Relaxed structures: amorphous Al0.5Sn0.5O1.27N0.32 on GaN

The learned potential PET-MAD made the insulator by melting and quenching. DFT then relaxed each cell, the stacks only partly.

A periodic stack with two interfaces, and hydrogen caps where the channel is cut (Al24Ga120H18N136O69Sn24), relaxed in r2SCAN:
391
Lattice="9.5674 5.5237 0 -9.5674 5.5237 0 0 0 46.2581" pbc="T T T"
Ga -1.608 2.69 0.004
Ga 1.571 2.689 0.009
Ga -6.424 5.536 0.048
Ga -3.231 5.515 0.01
Ga -0.048 10.976 0.021
Ga 1.575 8.257 0.08
Ga 4.772 8.264 0.06
Ga 3.176 5.474 0.202
N -1.607 4.571 0.53
N 1.539 4.54 0.648
N 7.899 4.59 0.612
N -0.035 7.312 0.604
N 6.353 7.339 0.639
N -0.029 1.781 0.65
N -4.821 4.59 0.653
N 4.789 4.558 0.673
N -6.396 7.35 0.68
N -3.192 7.329 0.656
N 3.184 7.355 0.679
N 1.572 10.105 0.652
Ga -0.002 1.832 2.596
Ga 3.191 1.846 2.606
Ga -7.976 4.605 2.607
Ga -4.788 4.606 2.604
Ga -1.592 4.603 2.555
Ga 1.574 4.59 2.601
Ga 4.8 4.591 2.605
Ga 7.955 4.6 2.566
Ga -3.187 7.367 2.585
Ga -0.016 7.354 2.566
Ga 3.19 7.372 2.628
Ga 6.377 7.354 2.592
N 0 0 3.237
N -4.784 2.762 3.237
N -1.595 2.762 3.237
N 1.595 2.762 3.237
N 4.784 2.762 3.237
N -6.378 5.524 3.237
N -3.189 5.524 3.237
N 0 5.524 3.237
N 3.189 5.524 3.237
N 6.378 5.524 3.237
N -1.595 8.286 3.237
N 1.595 8.286 3.237
Ga 0 0 5.194
Ga -4.784 2.762 5.194
Ga -1.595 2.762 5.194
Ga 1.595 2.762 5.194
Ga 4.784 2.762 5.194
Ga -6.378 5.524 5.194
Ga -3.189 5.524 5.194
Ga 0 5.524 5.194
Ga 3.189 5.524 5.194
Ga 6.378 5.524 5.194
Ga -1.595 8.286 5.194
Ga 1.595 8.286 5.194
N -3.189 1.841 5.834
N 0 1.841 5.834
N 3.189 1.841 5.834
N -7.973 4.603 5.834
N -4.784 4.603 5.834
N -1.595 4.603 5.834
N 1.595 4.603 5.834
N 4.784 4.603 5.834
N 7.973 4.603 5.834
N -3.189 7.365 5.834
N 0 7.365 5.834
N 3.189 7.365 5.834
Ga -3.189 1.841 7.792
Ga 0 1.841 7.792
Ga 3.189 1.841 7.792
Ga -7.973 4.603 7.792
Ga -4.784 4.603 7.792
Ga -1.595 4.603 7.792
Ga 1.595 4.603 7.792
Ga 4.784 4.603 7.792
Ga 7.973 4.603 7.792
Ga -3.189 7.365 7.792
Ga 0 7.365 7.792
Ga 3.189 7.365 7.792
N 0 0 8.432
N -4.784 2.762 8.432
N -1.595 2.762 8.432
N 1.595 2.762 8.432
N 4.784 2.762 8.432
N -6.378 5.524 8.432
N -3.189 5.524 8.432
N 0 5.524 8.432
N 3.189 5.524 8.432
N 6.378 5.524 8.432
N -1.595 8.286 8.432
N 1.595 8.286 8.432
Ga 0 0 10.389
Ga -4.784 2.762 10.389
Ga -1.595 2.762 10.389
Ga 1.595 2.762 10.389
Ga 4.784 2.762 10.389
Ga -6.378 5.524 10.389
Ga -3.189 5.524 10.389
Ga 0 5.524 10.389
Ga 3.189 5.524 10.389
Ga 6.378 5.524 10.389
Ga -1.595 8.286 10.389
Ga 1.595 8.286 10.389
N -3.189 1.841 11.029
N 0 1.841 11.029
N 3.189 1.841 11.029
N -7.973 4.603 11.029
N -4.784 4.603 11.029
N -1.595 4.603 11.029
N 1.595 4.603 11.029
N 4.784 4.603 11.029
N 7.973 4.603 11.029
N -3.189 7.365 11.029
N 0 7.365 11.029
N 3.189 7.365 11.029
H -3.189 1.841 12.049
H 0 1.841 12.049
H 3.189 1.841 12.049
H -7.973 4.603 12.049
H -1.595 4.603 12.049
H 4.784 4.603 12.049
H -3.189 7.365 12.049
H 0 7.365 12.049
H 3.189 7.365 12.049
H -3.189 1.841 16.009
H 0 1.841 16.009
H 3.189 1.841 16.009
H -7.973 4.603 16.009
H -1.595 4.603 16.009
H 4.784 4.603 16.009
H -3.189 7.365 16.009
H 0 7.365 16.009
H 3.189 7.365 16.009
N -3.189 1.841 17.029
N 0 1.841 17.029
N 3.189 1.841 17.029
N -7.973 4.603 17.029
N -4.784 4.603 17.029
N -1.595 4.603 17.029
N 1.595 4.603 17.029
N 4.784 4.603 17.029
N 7.973 4.603 17.029
N -3.189 7.365 17.029
N 0 7.365 17.029
N 3.189 7.365 17.029
Ga 0 0 17.669
Ga -4.784 2.762 17.669
Ga -1.595 2.762 17.669
Ga 1.595 2.762 17.669
Ga 4.784 2.762 17.669
Ga -6.378 5.524 17.669
Ga -3.189 5.524 17.669
Ga 0 5.524 17.669
Ga 3.189 5.524 17.669
Ga 6.378 5.524 17.669
Ga -1.595 8.286 17.669
Ga 1.595 8.286 17.669
N 0 0 19.626
N -4.784 2.762 19.626
N -1.595 2.762 19.626
N 1.595 2.762 19.626
N 4.784 2.762 19.626
N -6.378 5.524 19.626
N -3.189 5.524 19.626
N 0 5.524 19.626
N 3.189 5.524 19.626
N 6.378 5.524 19.626
N -1.595 8.286 19.626
N 1.595 8.286 19.626
Ga -3.189 1.841 20.266
Ga 0 1.841 20.266
Ga 3.189 1.841 20.266
Ga -7.973 4.603 20.266
Ga -4.784 4.603 20.266
Ga -1.595 4.603 20.266
Ga 1.595 4.603 20.266
Ga 4.784 4.603 20.266
Ga 7.973 4.603 20.266
Ga -3.189 7.365 20.266
Ga 0 7.365 20.266
Ga 3.189 7.365 20.266
N -3.189 1.841 22.223
N 0 1.841 22.223
N 3.189 1.841 22.223
N -7.973 4.603 22.223
N -4.784 4.603 22.223
N -1.595 4.603 22.223
N 1.595 4.603 22.223
N 4.784 4.603 22.223
N 7.973 4.603 22.223
N -3.189 7.365 22.223
N 0 7.365 22.223
N 3.189 7.365 22.223
Ga 0 0 22.863
Ga -4.784 2.762 22.863
Ga -1.595 2.762 22.863
Ga 1.595 2.762 22.863
Ga 4.784 2.762 22.863
Ga -6.378 5.524 22.863
Ga -3.189 5.524 22.863
Ga 0 5.524 22.863
Ga 3.189 5.524 22.863
Ga 6.378 5.524 22.863
Ga -1.595 8.286 22.863
Ga 1.595 8.286 22.863
N 0 0 24.82
N -4.784 2.762 24.82
N -1.595 2.762 24.82
N 1.595 2.762 24.82
N 4.784 2.762 24.82
N -6.378 5.524 24.82
N -3.189 5.524 24.82
N 0 5.524 24.82
N 3.189 5.524 24.82
N 6.378 5.524 24.82
N -1.595 8.286 24.82
N 1.595 8.286 24.82
Ga 1.595 4.613 25.444
Ga -6.359 7.367 25.433
Ga -3.18 1.845 25.507
Ga -0.011 1.839 25.459
Ga -4.768 4.603 25.46
Ga -1.587 4.608 25.457
Ga 4.783 4.6 25.479
Ga 7.974 4.614 25.483
Ga -3.187 7.378 25.486
Ga -0.005 7.376 25.472
Ga 3.191 7.37 25.502
Ga 1.587 10.127 25.465
N 0.005 1.878 27.387
N -7.958 4.617 27.397
N -4.706 4.627 27.416
N 1.608 4.641 27.386
N 4.768 4.606 27.423
N -1.54 4.679 27.385
N 7.978 4.659 27.412
N -6.309 7.372 27.352
N -3.158 7.418 27.447
N 0.005 7.42 27.425
N -3.152 1.889 27.471
N 3.206 7.391 27.518
Ga 1.626 2.772 27.881
Ga -6.331 5.525 27.943
Ga -3.113 5.57 28.045
Ga 0.041 5.583 28.035
Ga -0.006 0.054 28.117
Ga -4.74 2.812 28.098
Ga 4.806 2.78 28.122
Ga -1.516 2.868 28.124
Ga 3.204 5.515 28.082
Ga 6.36 5.538 28.117
Ga 1.578 8.339 28.089
Ga -1.57 8.364 28.09
O 1.903 2.523 29.672
O -6.272 5.47 29.79
O 0.081 5.704 29.924
O -2.809 5.807 29.908
O -1.579 8.681 29.942
N 0.253 0.147 29.964
O -4.614 2.968 30.01
N -1.573 3.2 29.984
O 2.797 5.304 29.955
N 6.121 5.531 29.979
O 1.412 8.172 29.985
N -4.619 8.337 30.094
Al -7.703 6.376 30.464
Sn -2.866 1.812 30.639
Al -1.368 4.916 30.674
Al 1.591 6.495 30.718
Sn 3.169 3.507 30.907
Al 6.587 3.901 30.88
Al -3.934 6.763 30.891
Sn -0.039 9.558 31.082
Sn -5.918 3.804 31.308
O 3.112 7.33 31.726
O -7.533 4.897 31.863
O -4.701 5.529 31.899
O 2.225 1.939 31.954
O 7.71 4.765 32.045
O -3.023 7.785 32.045
O 1.455 5.53 32.308
O -1.259 5.466 32.393
O -2.778 2.029 32.57
O 3.765 4.327 32.734
O 0.218 8.548 32.762
Al 3.121 6.01 32.87
Al -7.703 6.172 33.095
Al -2.062 6.862 33.169
O -5.503 3.724 33.425
O 0.257 0.22 33.593
Al -4.839 5.386 33.649
Sn 7.776 6.141 33.565
Sn 0.451 5.588 34.053
O -3.288 5.942 34.286
N -6.291 6.448 34.272
Al 0.024 9.435 34.325
O 2.539 6.563 34.462
Sn 3.577 3.036 34.554
N -0.854 7.189 34.617
O 5.88 6.187 34.692
O 1.7 3.76 34.823
O -1.323 2.171 34.913
O 5.459 3.367 34.924
O -1.56 10.075 34.874
Sn 3.083 8.399 35.039
N 1.575 9.652 35.5
Sn -3.121 2.454 35.593
O -0.349 4.751 35.73
Sn -2.044 6.113 35.932
N -4.839 3.363 36.07
Sn 6.364 4.74 36.128
Sn -7.101 5.958 36.18
Al 0.72 3.443 36.438
O 3.338 2.339 36.521
O 0.777 1.475 36.709
N -2.718 4.701 37.208
N 6.682 6.733 37.235
O -2.914 7.539 37.279
O 4.991 3.986 37.531
O -5.499 5.774 37.486
O -1.493 10.001 37.497
Al -4.482 4.362 37.576
O 3.818 6.393 37.61
Al -4.764 7.657 37.561
O 1.807 4.202 37.713
Sn -0.937 1.07 37.809
Al 3.464 4.769 38.013
N -0.537 3.137 38.236
Al -1.607 8.416 38.217
Al 5.236 7.025 38.358
N -0.457 7 38.537
Sn -1.397 5.042 38.767
O -4.646 3.229 38.992
O -4.835 7.562 39.4
Sn 1.021 3.421 39.518
O -0.52 0.41 39.69
O 3.309 4.287 39.808
O 5.712 6.06 39.77
O 1.981 1.732 39.931
O -2.296 8.755 39.867
O -2.922 5.673 40
Sn 0.846 6.952 40.129
O 2.909 6.997 40.091
O -7.424 4.301 40.153
Al -3.347 7.41 40.294
Al 3.47 2.593 40.488
N 0.107 5.004 40.455
Al -8.521 5.563 40.726
Sn 3.722 8.799 40.681
Sn 7.34 5.117 40.77
Al 4.198 5.747 40.852
O -0.408 10.001 41.629
O 5.522 4.597 41.706
Al -3.274 5.278 41.714
O 4.695 7.393 41.848
O -3.855 7.086 41.927
O -4.995 4.664 42.026
O 0.24 2.882 42.08
N 0.917 7.558 42.062
O 3.329 2.699 42.197
O -2.57 3.697 42.222
O 3.081 5.328 42.217
O 7.678 6.499 42.212
O -8.003 6.113 42.364
Sn -0.644 4.559 42.465
O -1.82 6.11 42.476
Sn -3.316 1.986 43.194
Sn -0.099 1.357 43.308
Sn -0.14 8.869 43.287
Sn 4.444 4.293 43.396
Sn 1.905 6.428 43.421
Al -6.739 7.07 43.431
Al -3.138 7.234 43.591
Al -4.952 4.647 43.818
O 0.327 5.291 44.219
O 5.843 5.767 44.33
N -1.772 8.249 44.288
O -1.587 2.365 44.42
O -4.635 3.031 44.443
O -6.304 5.558 44.415
O -3.554 5.609 44.394
N -4.809 8.074 44.363
O -0.097 10.713 44.423
O 1.51 2.193 44.48
O 1.549 8.17 44.492
O 3.152 5.448 44.647
Ga 0.005 5.478 46.14
Ga 6.305 5.515 46.158
Ga -4.791 8.238 46.236
Ga -1.644 8.271 46.156

A periodic stack with two interfaces, and hydrogen caps where the channel is cut (Al24Ga120H18N136O69Sn24), relaxed in r2SCAN:
391
Lattice="9.5674 5.5237 0 -9.5674 5.5237 0 0 0 46.3022" pbc="T T T"
Ga 1.62 2.694 0.021
Ga -1.557 8.232 0.013
Ga 0.035 10.992 0.04
Ga 6.396 5.48 0.077
Ga 4.818 8.255 0.087
Ga -6.341 5.48 0.167
N -3.132 1.819 0.627
N -0.008 1.807 0.582
N 1.614 4.546 0.614
N -1.55 4.561 0.642
N 4.787 4.573 0.642
N -3.151 7.327 0.638
N 0.043 7.321 0.633
N -1.563 10.083 0.634
N -4.733 4.573 0.694
N -6.347 7.348 0.668
N 3.232 7.306 0.652
N 1.618 10.08 0.698
Ga -3.173 1.845 2.583
Ga -0.01 1.843 2.563
Ga 3.196 1.849 2.607
Ga -4.771 4.602 2.625
Ga -1.589 4.594 2.577
Ga 1.597 4.599 2.58
Ga 4.777 4.599 2.585
Ga -3.186 7.36 2.582
Ga 0.007 7.358 2.58
Ga 3.19 7.356 2.593
Ga -1.589 10.119 2.599
Ga 1.594 10.115 2.619
N 0 0 3.237
N -4.784 2.762 3.237
N -1.595 2.762 3.237
N 1.595 2.762 3.237
N 4.784 2.762 3.237
N -6.378 5.524 3.237
N -3.189 5.524 3.237
N 0 5.524 3.237
N 3.189 5.524 3.237
N 6.378 5.524 3.237
N -1.595 8.286 3.237
N 1.595 8.286 3.237
Ga 0 0 5.194
Ga -4.784 2.762 5.194
Ga -1.595 2.762 5.194
Ga 1.595 2.762 5.194
Ga 4.784 2.762 5.194
Ga -6.378 5.524 5.194
Ga -3.189 5.524 5.194
Ga 0 5.524 5.194
Ga 3.189 5.524 5.194
Ga 6.378 5.524 5.194
Ga -1.595 8.286 5.194
Ga 1.595 8.286 5.194
N -3.189 1.841 5.835
N 0 1.841 5.835
N 3.189 1.841 5.835
N -7.973 4.603 5.835
N -4.784 4.603 5.835
N -1.595 4.603 5.835
N 1.595 4.603 5.835
N 4.784 4.603 5.835
N 7.973 4.603 5.835
N -3.189 7.365 5.835
N 0 7.365 5.835
N 3.189 7.365 5.835
Ga -3.189 1.841 7.792
Ga 0 1.841 7.792
Ga 3.189 1.841 7.792
Ga -7.973 4.603 7.792
Ga -4.784 4.603 7.792
Ga -1.595 4.603 7.792
Ga 1.595 4.603 7.792
Ga 4.784 4.603 7.792
Ga 7.973 4.603 7.792
Ga -3.189 7.365 7.792
Ga 0 7.365 7.792
Ga 3.189 7.365 7.792
N 0 0 8.432
N -4.784 2.762 8.432
N -1.595 2.762 8.432
N 1.595 2.762 8.432
N 4.784 2.762 8.432
N -6.378 5.524 8.432
N -3.189 5.524 8.432
N 0 5.524 8.432
N 3.189 5.524 8.432
N 6.378 5.524 8.432
N -1.595 8.286 8.432
N 1.595 8.286 8.432
Ga 0 0 10.389
Ga -4.784 2.762 10.389
Ga -1.595 2.762 10.389
Ga 1.595 2.762 10.389
Ga 4.784 2.762 10.389
Ga -6.378 5.524 10.389
Ga -3.189 5.524 10.389
Ga 0 5.524 10.389
Ga 3.189 5.524 10.389
Ga 6.378 5.524 10.389
Ga -1.595 8.286 10.389
Ga 1.595 8.286 10.389
N -3.189 1.841 11.029
N 0 1.841 11.029
N 3.189 1.841 11.029
N -7.973 4.603 11.029
N -4.784 4.603 11.029
N -1.595 4.603 11.029
N 1.595 4.603 11.029
N 4.784 4.603 11.029
N 7.973 4.603 11.029
N -3.189 7.365 11.029
N 0 7.365 11.029
N 3.189 7.365 11.029
H -3.189 1.841 12.049
H 0 1.841 12.049
H 3.189 1.841 12.049
H -7.973 4.603 12.049
H -1.595 4.603 12.049
H 4.784 4.603 12.049
H -3.189 7.365 12.049
H 0 7.365 12.049
H 3.189 7.365 12.049
H -3.189 1.841 16.009
H 0 1.841 16.009
H 3.189 1.841 16.009
H -7.973 4.603 16.009
H -1.595 4.603 16.009
H 4.784 4.603 16.009
H -3.189 7.365 16.009
H 0 7.365 16.009
H 3.189 7.365 16.009
N -3.189 1.841 17.029
N 0 1.841 17.029
N 3.189 1.841 17.029
N -7.973 4.603 17.029
N -4.784 4.603 17.029
N -1.595 4.603 17.029
N 1.595 4.603 17.029
N 4.784 4.603 17.029
N 7.973 4.603 17.029
N -3.189 7.365 17.029
N 0 7.365 17.029
N 3.189 7.365 17.029
Ga 0 0 17.669
Ga -4.784 2.762 17.669
Ga -1.595 2.762 17.669
Ga 1.595 2.762 17.669
Ga 4.784 2.762 17.669
Ga -6.378 5.524 17.669
Ga -3.189 5.524 17.669
Ga 0 5.524 17.669
Ga 3.189 5.524 17.669
Ga 6.378 5.524 17.669
Ga -1.595 8.286 17.669
Ga 1.595 8.286 17.669
N 0 0 19.626
N -4.784 2.762 19.626
N -1.595 2.762 19.626
N 1.595 2.762 19.626
N 4.784 2.762 19.626
N -6.378 5.524 19.626
N -3.189 5.524 19.626
N 0 5.524 19.626
N 3.189 5.524 19.626
N 6.378 5.524 19.626
N -1.595 8.286 19.626
N 1.595 8.286 19.626
Ga -3.189 1.841 20.266
Ga 0 1.841 20.266
Ga 3.189 1.841 20.266
Ga -7.973 4.603 20.266
Ga -4.784 4.603 20.266
Ga -1.595 4.603 20.266
Ga 1.595 4.603 20.266
Ga 4.784 4.603 20.266
Ga 7.973 4.603 20.266
Ga -3.189 7.365 20.266
Ga 0 7.365 20.266
Ga 3.189 7.365 20.266
N -3.189 1.841 22.223
N 0 1.841 22.223
N 3.189 1.841 22.223
N -7.973 4.603 22.223
N -4.784 4.603 22.223
N -1.595 4.603 22.223
N 1.595 4.603 22.223
N 4.784 4.603 22.223
N 7.973 4.603 22.223
N -3.189 7.365 22.223
N 0 7.365 22.223
N 3.189 7.365 22.223
Ga 0 0 22.863
Ga -4.784 2.762 22.863
Ga -1.595 2.762 22.863
Ga 1.595 2.762 22.863
Ga 4.784 2.762 22.863
Ga -6.378 5.524 22.863
Ga -3.189 5.524 22.863
Ga 0 5.524 22.863
Ga 3.189 5.524 22.863
Ga 6.378 5.524 22.863
Ga -1.595 8.286 22.863
Ga 1.595 8.286 22.863
N 0 0 24.82
N -4.784 2.762 24.82
N -1.595 2.762 24.82
N 1.595 2.762 24.82
N 4.784 2.762 24.82
N -6.378 5.524 24.82
N -3.189 5.524 24.82
N 0 5.524 24.82
N 3.189 5.524 24.82
N 6.378 5.524 24.82
N -1.595 8.286 24.82
N 1.595 8.286 24.82
Ga 4.79 4.602 25.448
Ga -0.006 7.37 25.435
Ga 3.198 7.37 25.444
Ga -3.192 1.845 25.48
Ga -0.008 1.841 25.452
Ga -7.973 4.62 25.478
Ga -4.8 4.615 25.474
Ga -1.602 4.601 25.466
Ga 1.593 4.609 25.473
Ga 7.969 4.615 25.467
Ga -6.375 7.361 25.481
Ga -3.201 7.377 25.469
N -3.216 1.887 27.434
N -0.039 1.861 27.383
N 3.165 1.864 27.421
N -8.009 4.65 27.442
N -1.639 4.625 27.433
N 4.786 4.633 27.366
N -4.857 4.672 27.423
N 7.946 4.656 27.424
N -3.231 7.424 27.422
N -0.036 7.4 27.371
N 3.197 7.407 27.382
N 1.569 4.654 27.463
Ga 1.581 8.312 27.944
Ga -4.809 2.838 28.047
Ga 1.562 2.775 28.01
Ga -3.26 5.566 28.02
Ga -0.06 5.568 28.016
Ga 3.232 5.56 27.995
Ga -1.621 8.345 27.988
Ga -0.035 0.042 28.067
Ga -1.606 2.782 28.067
Ga 4.726 2.825 28.096
Ga 6.334 5.564 28.093
Ga -6.446 5.583 28.201
O 1.346 2.513 29.805
O 3.401 5.684 29.836
O 1.653 8.112 29.769
O -1.491 2.579 29.935
O -4.564 3.138 29.88
O 4.373 3.133 29.88
O -3.216 5.777 29.859
O -0.241 5.838 29.903
O -1.621 8.323 29.885
N 6.234 5.579 29.995
O 9.404 5.584 29.977
N -6.559 5.595 30.145
Al -1.783 6.633 30.482
Al -0.066 1.756 30.756
Sn 1.668 6.135 30.766
Sn -3.268 1.995 30.964
Sn 7.738 4.574 31.026
Al 4.701 4.724 30.975
Sn 2.974 2.154 31.15
Sn -4.818 4.885 31.179
Sn 1.678 9.481 31.263
O 6.116 3.776 32.013
O -3.208 3.872 32.043
O -1.671 1.095 32.051
O 4.826 6.638 32.051
O -4.972 6.711 32.137
O 1.004 2.059 32.186
N 3.332 4.049 32.207
N 2.013 4.694 32.166
O -2.023 6.588 32.182
O 1.402 7.504 32.154
O -0.193 9.741 32.232
O -6.311 4.098 32.411
Al 0.832 3.644 33.19
Sn -3.551 7.564 33.328
Sn -1.924 4.888 33.391
O 0.042 5.401 33.58
O -0.87 3.114 33.695
Al 1.235 6.715 33.736
Al -1.67 1.522 33.814
Al 4.605 6.937 33.772
Al -0.499 9.473 33.981
Al 3.631 4.308 34.258
O -2.047 8.659 34.264
O -3.23 2.099 34.425
O 5.193 5.348 34.4
O 2.885 6.257 34.381
O 0.875 8.409 34.425
O 1.967 3.525 34.535
N -3.237 5.865 34.519
O 8.173 5.463 34.622
O 4.043 8.538 34.616
O 4.777 2.923 34.761
Al 2.416 9.283 34.931
Al 6.575 4.459 35.04
O -7.678 5.386 35.073
Al -4.103 2.995 35.648
Al -3.11 5.95 36.316
O 3.562 4.574 36.399
Al -7.946 6.388 36.449
Sn 1.525 3.706 36.489
N 1.024 5.658 36.545
O 2.356 8.561 36.586
O 0.206 2.122 36.685
Al 4.511 2.947 36.689
O 6.323 3.845 36.701
O -3.301 4.191 36.673
Sn 2.987 6.562 36.72
O 2.799 2.165 36.787
O 4.832 7.57 37.053
O -1.761 6.673 37.185
O -4.387 6.79 37.187
N -8.504 5.478 37.938
Sn 0.011 6.201 38.192
Sn -2.074 8.611 38.168
Sn 1.455 9.1 38.324
Sn -0.52 1.09 38.496
Sn -3.85 3.409 38.496
O -2.438 1.988 38.638
O 4.575 3.172 38.594
O 2.298 6.984 38.629
N -0.212 8.113 38.851
Al -4.544 6.952 38.979
O 1.476 4.259 39.278
N 7.621 4.912 39.328
O -1.033 5.042 39.59
N -4.046 5.117 39.639
O -2.899 7.437 39.661
O 4.231 5.65 39.782
Sn 3.308 3.913 39.927
O 2.732 9.138 39.875
Sn 6.147 6.281 40.028
O -0.093 2.14 40.064
Al 3.229 7.255 40.139
O 4.961 7.935 40.107
O -5.917 6.946 40.189
Al 0.096 3.812 40.341
Al -2.42 5.866 40.387
Sn -5.757 4.929 40.882
Sn -1.563 9.847 41.294
O 2.385 6.825 41.596
O 7.37 6.266 41.719
N 3.251 3.635 42.001
Al -6.08 7.335 41.981
O 0.053 4.147 42.089
O -1.998 5.924 42.103
O 0.043 9.234 42.094
O -7.38 6.189 42.2
O -3.182 8.99 42.165
O -5.537 3.751 42.445
O -4.75 6.223 42.415
O 4.93 6.461 42.526
Sn 3.144 7.454 43.309
Sn 1.607 4.265 43.365
Sn 4.82 4.508 43.368
Sn 6.583 7.201 43.443
Sn -3.071 7.268 43.442
Al -1.44 4.667 43.451
Al -4.852 4.758 43.785
Al 0.151 9.017 43.805
Al -7.823 6.17 43.871
N -1.635 2.908 44.188
N 3.103 5.417 44.304
O 1.642 2.42 44.41
O 0.015 5.161 44.435
N -3.116 5.389 44.384
O -1.38 8.237 44.424
N 1.643 8.212 44.4
N -4.596 8.282 44.385
O -4.747 2.88 44.521
O 6.359 5.514 44.515
O 0.325 10.772 44.463
O -6.313 5.478 44.608
Ga -1.581 2.772 46.131
Ga -3.134 5.475 46.29
Ga 0.027 5.486 46.292
Ga 3.194 5.479 46.251
Ga -4.745 8.249 46.251
Ga 1.668 8.235 46.256
